Relaxed crystal structures

Ba3Bi4O12 (Im-3m), relaxed in r2SCAN:
{"group": "Im-3m", "cell": {"a": 8.564}, "sites": [["Ba", "6b", 0, 0.5, 0.5], ["Bi", "8c", 0.25, 0.25, 0.25], ["O", "24h", 0, 0.2614, 0.2614]]}

Ba2TaO4 (I4/mmm), no spin, relaxed in r2SCAN:
{"group": "I4/mmm", "cell": {"a": 4.089, "c": 13.418}, "sites": [["Ba", "4e", 0, 0, 0.351], ["Ta", "2a", 0, 0, 0], ["O", "4c", 0, 0.5, 0], ["O", "4e", 0, 0, 0.1509]]}

Ba3Ti2O6 (I4/mmm), relaxed in r2SCAN:
{"group": "I4/mmm", "cell": {"a": 3.987, "c": 21.749}, "sites": [["Ba", "2a", 0, 0, 0], ["Ba", "4e", 0, 0, 0.1826], ["Ti", "4e", 0, 0, 0.3995], ["O", "4e", 0, 0, 0.3111], ["O", "8g", 0, 0.5, 0.0931]]}

Ba3Ti2O6 (I4/mmm), relaxed in PBEsol:
{"group": "I4/mmm", "cell": {"a": 3.965, "c": 21.407}, "sites": [["Ba", "2a", 0, 0, 0], ["Ba", "4e", 0, 0, 0.1823], ["Ti", "4e", 0, 0, 0.3997], ["O", "4e", 0, 0, 0.3105], ["O", "8g", 0, 0.5, 0.0924]]}
